Relaxed structures from a DFT study of the reaction N2H4 → NHNH2* + H* (dissociative adsorption) on bare Si(100), with buckled dimers (p(2×2))

They can include metastable forms, forms that only their symmetry keeps from distorting, and reference structures, such as a clean host or a free molecule. Many lattices were held, and may come from another functional. Learned potentials proposed many of the starting structures, and made any amorphous part.

A slab (20 H, 2 N and 56 Si atoms), relaxed in r2SCAN+rVV10 with the first 32 atoms held:
78
Lattice="10.8715 0 0 0 10.8715 0 0 0 25" pbc="T T F"
H 0.814 0.798 6.007
H 6.227 0.815 6
H 1.92 1.904 6.007
H 7.338 1.927 6
H 3.515 3.532 6.007
H 8.969 3.509 6
H 4.622 4.638 6.007
H 10.08 4.62 6
H 6.25 6.233 6.007
H 0.791 6.251 6
H 7.356 7.339 6.007
H 1.903 7.362 6
H 3.533 8.945 6
H 8.951 8.968 6.007
H 4.644 10.056 6
H 10.057 10.074 6.007
Si 0 0 6.928
Si 5.436 0 6.928
Si 2.718 2.718 6.928
Si 8.154 2.718 6.928
Si 0 5.436 6.928
Si 5.436 5.436 6.928
Si 2.718 8.154 6.928
Si 8.154 8.154 6.928
Si 4.077 1.359 8.287
Si 9.513 1.359 8.287
Si 1.359 4.077 8.287
Si 6.795 4.077 8.287
Si 4.077 6.795 8.287
Si 9.513 6.795 8.287
Si 1.359 9.513 8.287
Si 6.795 9.513 8.287
Si 8.142 0.012 9.643
Si 5.483 2.671 9.639
Si 10.829 2.762 9.641
Si 2.707 5.446 9.644
Si 8.168 5.425 9.642
Si 0.041 8.112 9.643
Si 5.392 8.197 9.64
Si 2.729 10.859 9.643
Si 1.344 1.383 10.9
Si 4.101 4.052 10.895
Si 6.775 6.813 10.897
Si 9.53 9.496 10.904
Si 6.816 1.337 11.099
Si 9.495 4.097 11.096
Si 1.376 6.777 11.096
Si 4.057 9.532 11.095
Si 10.867 0.011 12.223
Si 2.717 2.721 12.22
Si 5.438 5.437 12.211
Si 8.143 8.16 12.226
Si 5.428 0.003 12.504
Si 8.151 2.724 12.502
Si 0.004 5.433 12.505
Si 2.72 8.151 12.501
Si 1.398 3.935 13.733
Si 4.219 6.753 13.719
Si 9.502 6.942 13.745
Si 1.214 9.524 13.744
Si 9.661 1.372 13.762
Si 4.085 1.522 13.756
Si 6.633 4.069 13.752
Si 6.777 9.362 13.765
Si 2.029 0.714 14.475
Si 7.441 6.123 14.473
Si 8.831 10.192 14.494
Si 3.336 4.82 14.739
Si 0.461 2.29 15.191
Si 5.002 3.155 15.228
Si 5.858 7.685 15.187
Si 10.408 8.619 15.179
H 0.974 5.973 16.25
H 2.069 7.163 16.199
N 2.851 5.355 16.533
N 1.793 6.341 16.738
H 3.685 5.726 16.997
H 2.586 4.528 17.073

A slab (20 H, 2 N and 56 Si atoms), relaxed in r2SCAN+rVV10 with the first 32 atoms held:
78
Lattice="10.8715 0 0 0 10.8715 0 0 0 25" pbc="T T F"
H 0.814 0.798 6.007
H 6.227 0.815 6
H 1.92 1.904 6.007
H 7.338 1.927 6
H 3.515 3.532 6.007
H 8.969 3.509 6
H 4.622 4.638 6.007
H 10.08 4.62 6
H 6.25 6.233 6.007
H 0.791 6.251 6
H 7.356 7.339 6.007
H 1.903 7.362 6
H 3.533 8.945 6
H 8.951 8.968 6.007
H 4.644 10.056 6
H 10.057 10.074 6.007
Si 0 0 6.928
Si 5.436 0 6.928
Si 2.718 2.718 6.928
Si 8.154 2.718 6.928
Si 0 5.436 6.928
Si 5.436 5.436 6.928
Si 2.718 8.154 6.928
Si 8.154 8.154 6.928
Si 4.077 1.359 8.287
Si 9.513 1.359 8.287
Si 1.359 4.077 8.287
Si 6.795 4.077 8.287
Si 4.077 6.795 8.287
Si 9.513 6.795 8.287
Si 1.359 9.513 8.287
Si 6.795 9.513 8.287
Si 8.139 0.011 9.637
Si 5.477 2.688 9.642
Si 10.831 2.759 9.639
Si 8.169 5.419 9.642
Si 0.038 8.111 9.638
Si 5.391 8.193 9.638
Si 2.724 10.863 9.643
Si 2.72 5.446 9.654
Si 1.351 1.393 10.906
Si 4.115 4.062 10.938
Si 6.763 6.797 10.895
Si 9.53 9.499 10.901
Si 6.812 1.346 11.076
Si 9.502 4.094 11.093
Si 1.371 6.777 11.084
Si 4.05 9.524 11.085
Si 10.869 0.008 12.225
Si 2.703 2.74 12.241
Si 8.14 8.143 12.198
Si 5.443 5.469 12.279
Si 5.409 0.027 12.464
Si 8.161 2.704 12.485
Si 0.031 5.411 12.496
Si 2.702 8.154 12.492
Si 9.518 6.921 13.7
Si 6.821 9.446 13.689
Si 1.206 9.52 13.745
Si 9.674 1.384 13.763
Si 4.063 1.505 13.751
Si 1.439 3.973 13.771
Si 6.648 4.002 13.778
Si 4.089 6.703 13.756
Si 2.006 0.717 14.478
Si 7.556 5.979 14.498
Si 8.879 10.195 14.475
Si 5.91 7.65 14.902
Si 3.276 4.853 15.008
Si 0.461 2.311 15.18
Si 4.981 3.131 15.204
Si 10.408 8.584 15.166
H 5.711 7.938 16.35
H 0.961 5.965 16.395
N 2.869 5.339 16.613
H 2.059 7.171 16.584
N 1.807 6.236 16.898
H 3.112 4.786 17.421

A slab (20 H, 2 N and 56 Si atoms), relaxed in r2SCAN+rVV10 with the first 32 atoms held:
78
Lattice="10.8715 0 0 0 10.8715 0 0 0 25" pbc="T T F"
H 0.814 0.797 6.007
H 6.227 0.815 6
H 1.92 1.904 6.007
H 7.338 1.927 6
H 3.515 3.532 6.007
H 8.969 3.509 6
H 4.622 4.638 6.007
H 10.08 4.62 6
H 6.25 6.233 6.007
H 0.791 6.251 6
H 7.356 7.339 6.007
H 1.903 7.362 6
H 3.533 8.945 6
H 8.951 8.968 6.007
H 4.644 10.056 6
H 10.057 10.074 6.007
Si 0 0 6.928
Si 5.436 0 6.928
Si 2.718 2.718 6.928
Si 8.154 2.718 6.928
Si 0 5.436 6.928
Si 5.436 5.436 6.928
Si 2.718 8.154 6.928
Si 8.154 8.154 6.928
Si 4.077 1.359 8.287
Si 9.513 1.359 8.287
Si 1.359 4.077 8.287
Si 6.795 4.077 8.287
Si 4.077 6.795 8.287
Si 9.513 6.795 8.287
Si 1.359 9.513 8.287
Si 6.795 9.513 8.287
Si 8.139 0.011 9.643
Si 5.478 2.675 9.643
Si 10.826 2.766 9.639
Si 2.707 5.447 9.644
Si 8.167 5.424 9.643
Si 0.043 8.109 9.643
Si 5.394 8.197 9.641
Si 2.729 10.862 9.643
Si 1.337 1.386 10.895
Si 4.092 4.054 10.903
Si 6.778 6.814 10.901
Si 9.53 9.494 10.899
Si 6.816 1.343 11.099
Si 9.494 4.099 11.099
Si 1.376 6.77 11.098
Si 4.06 9.53 11.094
Si 10.87 0 12.208
Si 2.721 2.715 12.223
Si 5.44 5.432 12.221
Si 8.159 8.148 12.229
Si 5.435 0.002 12.502
Si 8.164 2.715 12.505
Si 0.004 5.427 12.515
Si 2.716 8.153 12.494
Si 4.044 1.5 13.73
Si 4.224 6.791 13.745
Si 1.22 9.551 13.706
Si 9.679 1.361 13.755
Si 1.353 3.905 13.768
Si 6.66 4.083 13.757
Si 9.522 6.945 13.773
Si 6.798 9.364 13.751
Si 3.408 4.729 14.472
Si 7.457 6.145 14.512
Si 8.862 10.179 14.471
Si 2.121 0.592 14.741
Si 0.449 2.255 15.239
Si 4.986 3.157 15.172
Si 5.865 7.721 15.208
Si 10.454 8.626 15.18
H 3.443 10.222 16.456
N 2.64 10.855 16.506
H 1.881 10.292 16.903
H 3.747 1.535 17.089
N 2.972 1.003 17.5
H 2.175 1.647 17.468

A slab (20 H, 2 N and 56 Si atoms), relaxed in r2SCAN+rVV10 with the first 32 atoms held:
78
Lattice="10.8715 0 0 0 10.8715 0 0 0 25" pbc="T T F"
H 0.814 0.797 6.007
H 6.227 0.815 6
H 1.92 1.904 6.007
H 7.338 1.927 6
H 3.515 3.532 6.007
H 8.969 3.509 6
H 4.622 4.638 6.007
H 10.08 4.62 6
H 6.25 6.233 6.007
H 0.791 6.251 6
H 7.356 7.339 6.007
H 1.903 7.362 6
H 3.533 8.945 6
H 8.951 8.968 6.007
H 4.644 10.056 6
H 10.057 10.074 6.007
Si 0 0 6.928
Si 5.436 0 6.928
Si 2.718 2.718 6.928
Si 8.154 2.718 6.928
Si 0 5.436 6.928
Si 5.436 5.436 6.928
Si 2.718 8.154 6.928
Si 8.154 8.154 6.928
Si 4.077 1.359 8.287
Si 9.513 1.359 8.287
Si 1.359 4.077 8.287
Si 6.795 4.077 8.287
Si 4.077 6.795 8.287
Si 9.513 6.795 8.287
Si 1.359 9.513 8.287
Si 6.795 9.513 8.287
Si 8.144 0.013 9.642
Si 5.479 2.675 9.642
Si 10.83 2.76 9.643
Si 2.703 5.445 9.642
Si 8.164 5.426 9.644
Si 0.044 8.108 9.642
Si 5.388 8.202 9.639
Si 2.73 10.861 9.643
Si 1.346 1.381 10.906
Si 4.094 4.058 10.9
Si 6.774 6.824 10.894
Si 9.533 9.494 10.898
Si 6.816 1.339 11.096
Si 9.497 4.096 11.096
Si 1.376 6.77 11.098
Si 4.054 9.533 11.099
Si 2.726 2.716 12.237
Si 5.433 5.438 12.207
Si 8.163 8.155 12.214
Si 0.01 10.866 12.224
Si 8.154 2.721 12.5
Si 10.868 5.435 12.511
Si 2.72 8.143 12.501
Si 5.444 10.866 12.503
Si 9.664 1.35 13.747
Si 6.649 4.118 13.713
Si 9.473 6.937 13.73
Si 4.097 1.505 13.767
Si 1.363 3.929 13.765
Si 4.238 6.799 13.752
Si 6.788 9.346 13.752
Si 1.208 9.491 13.761
Si 2.043 0.669 14.489
Si 3.428 4.745 14.477
Si 8.843 10.159 14.465
Si 7.527 6.061 14.716
Si 0.472 2.241 15.196
Si 5.018 3.186 15.19
Si 5.868 7.715 15.232
Si 10.401 8.583 15.19
H 9.053 3.953 15.706
N 9.188 4.606 16.479
N 8.041 5.484 16.495
H 7.208 5.066 16.927
H 8.295 6.319 17.026
H 9.204 4.056 17.336

A slab (20 H, 2 N and 56 Si atoms), relaxed in r2SCAN+rVV10 with the first 32 atoms held:
78
Lattice="10.8715 0 0 0 10.8715 0 0 0 25" pbc="T T F"
H 0.814 0.797 6.007
H 6.227 0.815 6
H 1.92 1.904 6.007
H 7.338 1.927 6
H 3.515 3.532 6.007
H 8.969 3.509 6
H 4.622 4.638 6.007
H 10.08 4.62 6
H 6.25 6.233 6.007
H 0.791 6.251 6
H 7.356 7.339 6.007
H 1.903 7.362 6
H 3.533 8.945 6
H 8.951 8.968 6.007
H 4.644 10.056 6
H 10.057 10.074 6.007
Si 0 0 6.928
Si 5.436 0 6.928
Si 2.718 2.718 6.928
Si 8.154 2.718 6.928
Si 0 5.436 6.928
Si 5.436 5.436 6.928
Si 2.718 8.154 6.928
Si 8.154 8.154 6.928
Si 4.077 1.359 8.287
Si 9.513 1.359 8.287
Si 1.359 4.077 8.287
Si 6.795 4.077 8.287
Si 4.077 6.795 8.287
Si 9.513 6.795 8.287
Si 1.359 9.513 8.287
Si 6.795 9.513 8.287
Si 8.134 0.013 9.641
Si 5.478 2.674 9.644
Si 10.827 2.767 9.639
Si 2.709 5.442 9.646
Si 8.168 5.425 9.642
Si 0.044 8.107 9.642
Si 5.395 8.199 9.64
Si 2.729 10.861 9.643
Si 1.341 1.39 10.895
Si 4.093 4.05 10.912
Si 6.78 6.817 10.898
Si 9.524 9.493 10.891
Si 6.813 1.341 11.102
Si 9.494 4.098 11.1
Si 1.376 6.764 11.097
Si 4.062 9.532 11.094
Si 10.86 0.006 12.19
Si 2.728 2.703 12.24
Si 5.442 5.44 12.219
Si 8.164 8.147 12.231
Si 5.434 0.002 12.511
Si 8.159 2.718 12.505
Si 0.008 5.421 12.518
Si 2.718 8.149 12.488
Si 9.675 1.359 13.75
Si 4.223 6.789 13.745
Si 1.211 9.554 13.671
Si 4.053 1.495 13.763
Si 1.358 3.9 13.775
Si 6.652 4.085 13.755
Si 9.527 6.941 13.776
Si 6.797 9.36 13.755
Si 3.419 4.72 14.474
Si 7.458 6.143 14.511
Si 8.86 10.178 14.47
Si 2.112 0.581 14.735
Si 0.444 2.248 15.239
Si 4.993 3.162 15.19
Si 5.864 7.718 15.212
Si 10.465 8.629 15.172
H 3.371 10.13 16.401
N 2.506 10.67 16.477
H 1.74 10 16.648
H 1.954 1.464 17.393
N 2.679 0.757 17.545
H 2.475 0.288 18.425

A slab (20 H, 2 N and 56 Si atoms), relaxed in r2SCAN+rVV10 with the first 32 atoms held:
78
Lattice="10.8715 0 0 0 10.8715 0 0 0 25" pbc="T T F"
H 0.814 0.797 6.007
H 6.227 0.815 6
H 1.92 1.904 6.007
H 7.338 1.927 6
H 3.515 3.532 6.007
H 8.969 3.509 6
H 4.622 4.638 6.007
H 10.08 4.62 6
H 6.25 6.233 6.007
H 0.791 6.251 6
H 7.356 7.339 6.007
H 1.903 7.362 6
H 3.533 8.945 6
H 8.951 8.968 6.007
H 4.644 10.056 6
H 10.057 10.074 6.007
Si 0 0 6.928
Si 5.436 0 6.928
Si 2.718 2.718 6.928
Si 8.154 2.718 6.928
Si 0 5.436 6.928
Si 5.436 5.436 6.928
Si 2.718 8.154 6.928
Si 8.154 8.154 6.928
Si 4.077 1.359 8.287
Si 9.513 1.359 8.287
Si 1.359 4.077 8.287
Si 6.795 4.077 8.287
Si 4.077 6.795 8.287
Si 9.513 6.795 8.287
Si 1.359 9.513 8.287
Si 6.795 9.513 8.287
Si 8.145 0.011 9.645
Si 5.476 2.682 9.645
Si 10.828 2.761 9.641
Si 2.707 5.445 9.643
Si 8.173 5.416 9.64
Si 0.037 8.113 9.646
Si 5.394 8.195 9.635
Si 2.726 10.863 9.646
Si 1.331 1.379 10.906
Si 4.093 4.063 10.915
Si 6.777 6.807 10.881
Si 9.522 9.491 10.916
Si 6.825 1.353 11.09
Si 9.501 4.09 11.103
Si 1.37 6.767 11.09
Si 4.061 9.528 11.09
Si 10.867 -0.001 12.242
Si 2.714 2.714 12.236
Si 5.468 5.42 12.215
Si 8.163 8.115 12.214
Si 5.439 0.013 12.479
Si 8.155 2.723 12.517
Si 0 5.437 12.513
Si 2.708 8.152 12.484
Si 6.687 4.132 13.748
Si 4.181 6.748 13.71
Si 9.457 6.901 13.746
Si 6.846 9.416 13.705
Si 9.668 1.375 13.784
Si 4.09 1.503 13.755
Si 1.353 3.921 13.773
Si 1.218 9.503 13.76
Si 2.042 0.683 14.486
Si 3.433 4.68 14.489
Si 8.91 10.166 14.491
Si 7.667 5.908 14.945
Si 5.981 7.62 14.959
Si 0.471 2.252 15.224
Si 5.038 3.157 15.173
Si 10.431 8.553 15.173
H 5.576 8.025 16.339
N 8.953 4.338 16.57
N 8.006 5.405 16.567
H 9.894 4.671 16.771
H 8.694 3.648 17.269
H 8.075 6.055 17.342

A slab (20 H, 2 N and 56 Si atoms), relaxed in r2SCAN+rVV10 with the first 32 atoms held:
78
Lattice="10.8715 0 0 0 10.8715 0 0 0 25" pbc="T T F"
H 0.814 0.797 6.007
H 6.227 0.815 6
H 1.92 1.904 6.007
H 7.338 1.927 6
H 3.515 3.532 6.007
H 8.969 3.509 6
H 4.622 4.638 6.007
H 10.08 4.62 6
H 6.25 6.233 6.007
H 0.791 6.251 6
H 7.356 7.339 6.007
H 1.903 7.362 6
H 3.533 8.945 6
H 8.951 8.968 6.007
H 4.644 10.056 6
H 10.057 10.074 6.007
Si 0 0 6.928
Si 5.436 0 6.928
Si 2.718 2.718 6.928
Si 8.154 2.718 6.928
Si 0 5.436 6.928
Si 5.436 5.436 6.928
Si 2.718 8.154 6.928
Si 8.154 8.154 6.928
Si 4.077 1.359 8.287
Si 9.513 1.359 8.287
Si 1.359 4.077 8.287
Si 6.795 4.077 8.287
Si 4.077 6.795 8.287
Si 9.513 6.795 8.287
Si 1.359 9.513 8.287
Si 6.795 9.513 8.287
Si 8.145 0.009 9.647
Si 5.476 2.682 9.643
Si 10.829 2.762 9.64
Si 2.706 5.447 9.646
Si 8.173 5.416 9.639
Si 0.036 8.114 9.645
Si 5.395 8.194 9.636
Si 2.729 10.861 9.644
Si 1.337 1.38 10.899
Si 4.099 4.066 10.914
Si 6.781 6.808 10.882
Si 9.52 9.484 10.92
Si 6.82 1.351 11.089
Si 9.502 4.092 11.102
Si 1.368 6.772 11.092
Si 4.061 9.528 11.091
Si 10.869 0.002 12.228
Si 2.718 2.715 12.23
Si 5.469 5.427 12.218
Si 8.163 8.11 12.227
Si 5.433 0.015 12.483
Si 8.15 2.724 12.509
Si 10.868 5.444 12.516
Si 2.705 8.158 12.488
Si 4.177 6.749 13.713
Si 6.842 9.418 13.709
Si 9.667 1.369 13.761
Si 4.083 1.507 13.762
Si 1.356 3.924 13.761
Si 6.684 4.132 13.752
Si 9.452 6.895 13.771
Si 1.213 9.517 13.758
Si 2.029 0.697 14.496
Si 3.433 4.68 14.492
Si 8.908 10.165 14.489
Si 7.652 5.907 14.98
Si 5.972 7.627 14.962
Si 0.452 2.269 15.213
Si 5.038 3.155 15.182
Si 10.432 8.564 15.173
H 5.566 8.027 16.342
H 9.479 4.17 16.494
N 7.894 5.434 16.621
H 8.021 3.444 16.754
N 8.592 4.252 16.991
H 7.865 6.089 17.388

A slab (20 H, 2 N and 56 Si atoms), relaxed in r2SCAN+rVV10 with the first 32 atoms held:
78
Lattice="10.8715 0 0 0 10.8715 0 0 0 25" pbc="T T F"
H 0.814 0.797 6.007
H 6.227 0.815 6
H 1.92 1.904 6.007
H 7.338 1.927 6
H 3.515 3.532 6.007
H 8.969 3.509 6
H 4.622 4.638 6.007
H 10.08 4.62 6
H 6.25 6.233 6.007
H 0.791 6.251 6
H 7.356 7.339 6.007
H 1.903 7.362 6
H 3.533 8.945 6
H 8.951 8.968 6.007
H 4.644 10.056 6
H 10.057 10.074 6.007
Si 0 0 6.928
Si 5.436 0 6.928
Si 2.718 2.718 6.928
Si 8.154 2.718 6.928
Si 0 5.436 6.928
Si 5.436 5.436 6.928
Si 2.718 8.154 6.928
Si 8.154 8.154 6.928
Si 4.077 1.359 8.287
Si 9.513 1.359 8.287
Si 1.359 4.077 8.287
Si 6.795 4.077 8.287
Si 4.077 6.795 8.287
Si 9.513 6.795 8.287
Si 1.359 9.513 8.287
Si 6.795 9.513 8.287
Si 8.145 0.008 9.644
Si 5.477 2.676 9.636
Si 10.836 2.758 9.643
Si 8.165 5.426 9.647
Si 2.699 5.455 9.639
Si 0.044 8.108 9.64
Si 5.396 8.189 9.644
Si 2.728 10.861 9.645
Si 1.35 1.384 10.914
Si 4.091 4.063 10.884
Si 6.771 6.806 10.918
Si 9.536 9.488 10.902
Si 6.812 1.343 11.088
Si 9.504 4.099 11.089
Si 1.373 6.779 11.103
Si 4.052 9.521 11.09
Si 0.002 0 12.228
Si 2.706 2.756 12.222
Si 5.398 5.446 12.222
Si 8.156 8.154 12.236
Si 8.162 2.718 12.482
Si 0 5.432 12.514
Si 2.719 8.152 12.511
Si 5.437 10.863 12.481
Si 4.033 1.463 13.711
Si 6.687 4.117 13.715
Si 9.655 1.359 13.753
Si 1.399 3.957 13.757
Si 4.186 6.746 13.753
Si 9.522 6.948 13.772
Si 6.786 9.369 13.761
Si 1.202 9.505 13.765
Si 1.966 0.707 14.483
Si 7.443 6.186 14.474
Si 8.844 10.174 14.491
Si 3.161 4.987 14.942
Si 4.849 3.282 14.99
Si 0.433 2.303 15.182
Si 5.84 7.712 15.177
Si 10.42 8.607 15.218
H 7.052 1.944 16.261
H 2.81 5.343 16.35
H 5.844 0.873 16.587
N 5.241 2.781 16.59
N 6.226 1.783 16.838
H 5.117 3.376 17.396

A slab (20 H, 2 N and 56 Si atoms), relaxed in r2SCAN+rVV10 with the first 32 atoms held:
78
Lattice="10.8715 0 0 0 10.8715 0 0 0 25" pbc="T T F"
H 0.814 0.798 6.007
H 6.227 0.815 6
H 1.92 1.904 6.007
H 7.338 1.927 6
H 3.515 3.532 6.007
H 8.969 3.509 6
H 4.622 4.638 6.007
H 10.08 4.62 6
H 6.25 6.233 6.007
H 0.791 6.251 6
H 7.356 7.339 6.007
H 1.903 7.362 6
H 3.533 8.945 6
H 8.951 8.968 6.007
H 4.644 10.056 6
H 10.057 10.074 6.007
Si 0 0 6.928
Si 5.436 0 6.928
Si 2.718 2.718 6.928
Si 8.154 2.718 6.928
Si 0 5.436 6.928
Si 5.436 5.436 6.928
Si 2.718 8.154 6.928
Si 8.154 8.154 6.928
Si 4.077 1.359 8.287
Si 9.513 1.359 8.287
Si 1.359 4.077 8.287
Si 6.795 4.077 8.287
Si 4.077 6.795 8.287
Si 9.513 6.795 8.287
Si 1.359 9.513 8.287
Si 6.795 9.513 8.287
Si 8.146 0.015 9.634
Si 5.469 2.679 9.632
Si 10.83 2.756 9.649
Si 2.706 5.449 9.636
Si 0.042 8.119 9.636
Si 2.734 10.852 9.648
Si 8.162 5.43 9.651
Si 5.398 8.187 9.65
Si 1.357 1.382 10.91
Si 4.101 4.071 10.896
Si 6.774 6.807 10.932
Si 9.536 9.507 10.901
Si 6.808 1.34 11.065
Si 9.489 4.094 11.1
Si 1.374 6.781 11.075
Si 4.057 9.515 11.104
Si 2.734 2.732 12.213
Si 8.169 8.164 12.235
Si 0.023 10.861 12.229
Si 5.428 5.432 12.256
Si 5.449 0.005 12.475
Si 8.097 2.739 12.484
Si 10.867 5.456 12.485
Si 2.729 8.106 12.507
Si 9.538 1.309 13.709
Si 4.123 1.543 13.695
Si 1.474 4.062 13.706
Si 1.199 9.452 13.734
Si 6.588 4.036 13.805
Si 4.184 6.701 13.77
Si 9.497 6.932 13.762
Si 6.775 9.362 13.758
Si 7.43 6.099 14.484
Si 8.842 10.108 14.497
Si 2.232 0.499 14.562
Si 0.593 2.152 14.737
Si 3.29 4.87 14.972
Si 5.861 7.677 15.145
Si 10.436 8.568 15.231
Si 4.959 3.113 15.291
H 2.786 5.32 16.31
N 2.066 0.921 16.513
N 0.913 1.795 16.475
H 2.924 1.41 16.802
H 1.897 0.13 17.137
H 0.934 2.461 17.24
